Relaxed structures from a DFT study of an interstitial N2 molecule in amorphous In-Ga-Zn oxide (In:Ga:Zn = 3:1:1)

They can include metastable forms and reference structures, such as a clean host or a free molecule. Learned potentials proposed many of the starting structures, and made any amorphous part.

A periodic cell (Ga14In42N2O98Zn14), relaxed in r2SCAN:
170
Lattice="12.9744 0 0 0 12.9744 0 0 0 12.9744" pbc="T T T"
O 11.616 2.397 0.142
O 3.018 7.805 0.076
O 1.465 0.923 0.389
In 1.122 6.858 0.425
In 3.312 2.005 0.541
O 4.498 0.348 0.558
O 7.967 1.546 0.638
O 5.176 3.203 0.633
O 10.089 4.285 0.596
In 10.464 11.719 0.778
O 0.227 5.013 0.962
O 12.368 10.684 1.117
In 9.866 2.208 1.234
O 5.898 7.49 1.248
In 0.995 12.092 1.221
Zn 5.049 5.128 1.341
In 6.298 9.641 1.444
O 2.468 10.711 1.385
O 11.627 7.346 1.542
Zn 9.014 5.512 1.599
In 6.957 2.955 1.811
O 7.001 5.054 1.795
Zn 3.869 7.562 1.842
O 9.483 10.464 2.146
O 10.277 0.292 2.216
O 6.758 11.621 2.236
N 0.384 2.845 2.328
O 3.473 5.668 2.265
O 1.272 7.717 2.345
In 5.264 12.964 2.382
N 12.351 2.442 2.484
Zn 12.22 5.718 2.549
In 12.638 9.041 2.475
O 3.034 2.236 2.576
O 4.393 9.26 2.67
O 8.834 3.027 2.885
Zn 6.93 6.861 2.901
O 8.954 6.737 3.051
O 5.965 1.739 3.195
Ga 3.075 10.473 3.166
In 8.585 12.046 3.235
O 0.486 12.809 3.172
In 2.555 4.103 3.307
O 7.113 8.942 3.277
O 3.58 12.305 3.422
In 9.23 8.883 3.593
Zn 11.57 0.443 3.7
O 1.293 10.072 3.826
O 11.165 4.757 3.856
O 0.828 5.164 3.861
In 2.135 0.917 3.983
Zn 1.635 6.883 4.057
O 11.354 8.74 4.061
Zn 5.311 8.736 4.389
Ga 5.22 2.429 4.698
O 4.217 3.991 4.709
O 6.037 6.796 4.658
O 8.555 0.501 4.75
In 9.768 5.938 4.829
O 3.318 7.461 4.839
O 8.978 10.651 4.842
In 9.165 2.526 4.87
O 1.477 2.766 4.867
Ga 0.376 11.377 4.851
O 11.604 11.907 4.908
O 11.304 1.964 4.966
In 12.573 3.82 5.096
O 3.818 10.254 5.128
O 3.889 1.321 5.338
Zn 4.251 12.323 5.382
O 9.068 7.82 5.53
In 4.39 5.868 5.627
O 1.628 12.509 5.615
O 6.687 2.532 5.808
O 8.609 4.448 5.766
In 2.181 9.038 5.794
O 0.777 7.391 5.913
Zn 7.407 10.549 5.864
O 6.077 11.969 5.887
In 11.803 8.252 6.006
O 6.241 9.073 6.295
O 0.361 10.069 6.302
O 11.177 6.273 6.431
In 7.285 7.266 6.386
In 10.259 11.329 6.39
In 2.828 2.849 6.512
In 7.434 0.541 6.566
Ga 7.083 4.069 6.769
O 2.669 5.079 6.852
In 11.467 1.435 7.079
O 9.303 1.836 7.084
O 12.416 3.331 7.099
O 5.981 5.604 7.079
In 4.838 10.316 7.188
Zn 1.032 6.07 7.3
O 8.401 11.675 7.348
O 10.893 9.556 7.42
Ga 2.04 12.678 7.396
O 3.823 12.175 7.479
O 3.239 9.082 7.586
O 1.744 1.476 7.657
O 4.467 3.367 7.747
O 11.493 12.422 7.792
O 8.18 6.682 8.209
In 10.231 6.211 8.267
In 12.765 10.353 8.306
O 6.48 0.847 8.425
O 7.266 3.619 8.553
Ga 3.483 4.814 8.623
O 12.84 5.734 8.754
O 1.394 11.597 8.758
Ga 5.625 2.526 9.083
In 9.19 2.545 9.103
O 3.092 6.623 9.146
Ga 2.576 8.415 9.111
O 5.832 10.694 9.053
In 12.376 3.737 9.165
O 0.754 8.621 9.194
O 11.402 1.819 9.259
In 6.657 5.736 9.345
Zn 10.074 9.285 9.261
In 7.749 11.812 9.337
In 4.849 12.674 9.307
O 1.967 3.872 9.356
O 10.277 4.443 9.36
Zn 2.322 1.941 9.469
O 4.125 1.544 9.729
O 10.819 7.605 9.663
O 9.015 0.405 9.878
O 4.82 4.764 9.959
O 11.508 10.664 9.977
In 11.007 12.768 9.969
O 8.489 9.988 10.06
In 12.756 7.057 10.347
O 1.121 0.778 10.445
Ga 1.849 12.082 10.506
O 5.883 7.462 10.558
O 3.537 8.936 10.615
In 5.772 9.508 10.809
O 3.618 11.829 10.813
O 6.202 2.612 10.922
O 6.484 12.546 10.959
O 9.133 2.74 11.182
Ga 1.761 4.264 11.161
O 7.551 5.369 11.152
In 3.831 6.793 11.2
O 0.047 3.541 11.281
In 9.457 4.802 11.485
O 1.665 6.056 11.455
In 7.709 1.212 11.59
Ga 5.07 3.827 11.733
O 11.404 5.832 11.794
O 1.252 10.959 11.85
Ga 8.799 10.023 11.912
In 12.295 10.163 11.88
In 12.929 1.375 11.998
O 3.133 3.372 11.957
O 11.757 12.536 12.012
O 12.862 8.138 12.165
Zn 5.035 12.188 12.186
O 5.03 5.596 12.423
O 10.419 9.225 12.359
O 8.982 11.775 12.351
In 6.956 6.895 12.467
O 7.302 9.121 12.458
In 2.959 9.848 12.504
O 5.016 10.281 12.697
Ga 11.935 4.263 12.834
O 9.056 6.718 12.939
Ga 10.791 7.428 12.857

A periodic cell (Ga14In42N2O98Zn14), relaxed in HSE06:
170
Lattice="12.9744 0 0 0 12.9744 0 0 0 12.9744" pbc="T T T"
O 11.613 2.409 0.143
O 3.004 7.81 0.095
O 1.462 0.9 0.391
In 1.106 6.875 0.41
In 3.311 1.989 0.547
O 4.505 0.346 0.568
O 7.978 1.581 0.602
O 5.176 3.189 0.621
O 10.065 4.282 0.57
In 10.464 11.711 0.797
O 0.188 5.053 0.943
O 12.367 10.687 1.112
In 9.869 2.203 1.225
O 5.916 7.49 1.233
In 0.996 12.087 1.244
Zn 5.058 5.108 1.324
In 6.295 9.638 1.434
O 2.465 10.716 1.39
O 11.574 7.373 1.533
Zn 8.984 5.503 1.601
In 6.957 2.938 1.805
O 6.986 5.023 1.838
Zn 3.902 7.544 1.833
O 10.284 0.289 2.211
O 9.526 10.463 2.194
O 6.769 11.616 2.24
N 0.42 2.871 2.267
O 3.5 5.657 2.278
O 1.174 7.681 2.353
In 5.272 12.948 2.38
N 12.424 2.424 2.476
In 12.585 9.039 2.474
O 3.01 2.235 2.57
Zn 12.23 5.749 2.551
O 4.393 9.258 2.663
O 8.84 2.998 2.872
Zn 6.935 6.861 2.908
O 8.954 6.723 3.07
O 5.947 1.736 3.176
Ga 3.075 10.465 3.169
O 0.508 12.809 3.18
In 2.581 4.099 3.312
O 7.12 8.949 3.254
In 8.588 12.022 3.256
O 3.603 12.292 3.43
In 9.22 8.874 3.619
Zn 11.573 0.422 3.707
O 1.3 10.065 3.828
O 11.198 4.796 3.889
O 0.86 5.129 3.868
In 2.153 0.909 3.991
Zn 1.607 6.875 4.063
O 11.345 8.722 4.081
Zn 5.327 8.767 4.386
O 8.547 0.498 4.745
Ga 5.226 2.42 4.692
O 4.226 3.984 4.707
O 6.007 6.83 4.654
In 9.768 5.936 4.845
In 9.164 2.513 4.853
O 1.49 2.745 4.874
O 3.286 7.435 4.852
O 8.981 10.648 4.868
Ga 0.401 11.368 4.864
O 11.628 11.889 4.917
O 11.293 1.962 4.963
In 12.589 3.789 5.078
O 3.832 10.23 5.135
O 3.898 1.317 5.333
Zn 4.263 12.311 5.392
O 9.024 7.801 5.528
In 4.384 5.861 5.61
O 1.652 12.502 5.617
O 8.609 4.427 5.738
O 6.687 2.521 5.801
In 2.196 9.02 5.803
O 0.768 7.391 5.931
Zn 7.426 10.561 5.923
O 6.088 11.973 5.906
In 11.815 8.253 6.018
O 6.25 9.085 6.322
O 0.4 10.067 6.314
In 7.251 7.266 6.38
In 10.276 11.339 6.395
In 2.841 2.842 6.511
O 11.133 6.315 6.467
In 7.44 0.541 6.568
Ga 7.088 4.061 6.753
O 2.681 5.071 6.859
O 5.977 5.586 7.039
In 11.443 1.458 7.077
O 9.294 1.846 7.08
O 12.411 3.335 7.086
In 4.838 10.303 7.207
Zn 1.045 6.065 7.313
O 10.928 9.58 7.409
O 8.422 11.696 7.365
Ga 2.055 12.678 7.397
O 3.831 12.153 7.488
O 3.243 9.076 7.598
O 1.783 1.472 7.659
O 4.464 3.36 7.747
O 11.479 12.457 7.783
O 8.131 6.677 8.199
In 10.167 6.228 8.273
In 12.8 10.342 8.307
O 6.488 0.846 8.421
O 7.265 3.621 8.536
Ga 3.482 4.805 8.627
O 12.882 5.721 8.789
O 1.386 11.622 8.763
Ga 5.626 2.528 9.071
In 9.188 2.551 9.087
Ga 2.581 8.401 9.12
O 5.836 10.693 9.072
O 11.391 1.837 9.246
In 12.35 3.751 9.154
O 3.105 6.618 9.162
O 0.761 8.609 9.181
O 10.266 4.457 9.34
In 6.637 5.726 9.34
Zn 10.111 9.317 9.257
In 7.755 11.826 9.348
In 4.861 12.677 9.298
O 1.986 3.866 9.372
Zn 2.332 1.938 9.478
O 10.82 7.612 9.626
O 4.14 1.537 9.719
O 9.026 0.407 9.891
O 4.827 4.756 9.948
O 8.531 10.025 10.05
O 11.551 10.682 9.968
In 11.015 12.78 9.953
In 12.731 7.069 10.338
O 1.132 0.787 10.473
Ga 1.851 12.088 10.514
O 5.858 7.47 10.564
O 3.519 8.93 10.634
In 5.73 9.507 10.812
O 3.623 11.841 10.794
O 6.198 2.634 10.909
O 6.491 12.57 10.958
O 9.109 2.76 11.143
O 7.579 5.429 11.12
Ga 1.749 4.26 11.165
In 3.817 6.79 11.216
O 0.03 3.553 11.276
In 9.442 4.796 11.477
O 1.686 6.045 11.477
In 7.693 1.248 11.568
Ga 5.042 3.816 11.728
O 11.361 5.851 11.789
O 1.259 10.948 11.843
Ga 8.801 10.021 11.899
In 12.299 10.165 11.877
In 12.927 1.372 12.015
O 3.116 3.356 11.97
O 11.75 12.55 11.991
O 12.891 8.149 12.135
Zn 5.027 12.195 12.174
O 10.424 9.21 12.324
O 5.029 5.589 12.408
In 6.948 6.92 12.441
O 7.286 9.139 12.432
O 8.99 11.748 12.393
In 2.948 9.842 12.521
O 5 10.285 12.694
Ga 11.915 4.277 12.823
Ga 10.739 7.423 12.864
O 9.013 6.729 12.969
